Relaxed point defects in IrGe4 (P3121)

Each is one defect in a periodic cell, named by the atoms that it adds and removes. Nearby atoms may have rearranged, and its site needn't be the most stable one. Unless it was free, the lattice is the bulk crystal's, which may come from another functional.

One interstitial S atom (Ge72Ir18S), relaxed in r2SCAN with the lattice free:
91
Lattice="9.4069 5.4084 -0.03 -0.0124 10.8385 -0.0002 -0.0504 -0.0003 15.6662" pbc="T T T"
Ir 5.282 9.114 -0.011
Ir 8.422 14.538 -0.018
Ge 8.615 12.031 0.346
Ge 5.49 6.602 0.362
Ge 2.337 12.019 0.369
Ge 2.959 5.855 1.248
Ge 7.48 8.752 1.246
Ge 6.07 11.274 1.203
Ge 4.373 3.347 1.267
Ge 9.19 5.822 1.282
Ge 1.217 8.779 1.282
Ge 1.035 4.051 2.184
Ge 4.104 9.417 2.221
Ge 7.219 14.809 2.202
Ir 5.16 5.423 2.584
Ir 2.008 10.841 2.592
Ir 8.278 10.826 2.551
Ge 7.24 6.817 2.946
Ge 4.113 12.255 2.947
Ge 0.956 6.867 2.971
Ge 2.97 4.993 3.847
Ge 6.068 10.403 3.759
Ge 1.277 1.993 3.932
Ge 4.332 7.487 3.901
Ge 7.463 12.895 3.903
Ge 9.161 15.812 3.887
Ge 8.935 9.349 4.401
Ge 5.485 4.242 4.81
Ge 2.261 9.609 4.789
Ir 2.145 7.122 5.193
Ir 8.397 7.098 5.197
Ir 5.234 12.578 5.194
Ge 3.021 2.769 5.613
Ge 6.122 8.11 5.602
Ge 9.236 13.5 5.694
Ge 1.09 5.039 6.023
Ge 6.199 10.61 6.266
Ge 3.731 5.436 6.533
Ge 6.99 5.404 6.537
Ge 0.419 10.815 6.53
Ge 3.619 10.837 6.532
S 8.372 11.008 6.725
Ge 9.205 8.015 7.443
Ge 6.031 13.458 7.432
Ge 2.919 7.971 7.455
Ir 2.127 3.68 7.804
Ir 5.177 9.087 7.864
Ir 8.362 14.577 7.858
Ge 5.446 6.593 8.231
Ge 2.223 12.042 8.259
Ge 8.211 12.293 8.6
Ge 4.298 3.352 9.136
Ge 2.843 5.811 9.109
Ge 9.122 5.853 9.141
Ge 1.161 8.769 9.166
Ge 7.405 8.776 9.153
Ge 5.875 11.209 9.15
Ge 0.874 4.03 10.028
Ge 3.966 9.362 10.079
Ge 7.162 14.901 10.102
Ir 5.068 5.421 10.442
Ir 1.938 10.846 10.46
Ir 8.193 10.836 10.517
Ge 7.156 6.858 10.838
Ge 4.044 12.259 10.812
Ge 0.901 6.825 10.873
Ge 1.147 2.098 11.745
Ge 2.839 5.019 11.732
Ge 9.13 15.862 11.743
Ge 4.286 7.477 11.763
Ge 5.959 10.432 11.751
Ge 7.406 12.933 11.796
Ge 5.407 4.244 12.668
Ge 8.555 9.639 12.688
Ge 2.28 9.665 12.684
Ir 8.368 7.132 13.041
Ir 2.096 7.145 13.069
Ir 5.216 12.568 13.05
Ge 2.957 2.815 13.429
Ge 6.092 8.217 13.44
Ge 9.241 13.664 13.433
Ge 3.566 5.418 14.337
Ge 6.97 5.414 14.343
Ge 6.688 10.821 14.317
Ge 0.7 5.421 14.369
Ge 0.422 10.848 14.371
Ge 3.822 10.845 14.359
Ge 6.095 13.469 15.245
Ge 2.961 8.045 15.268
Ge 9.242 8.004 15.255
Ir 2.111 3.695 15.653
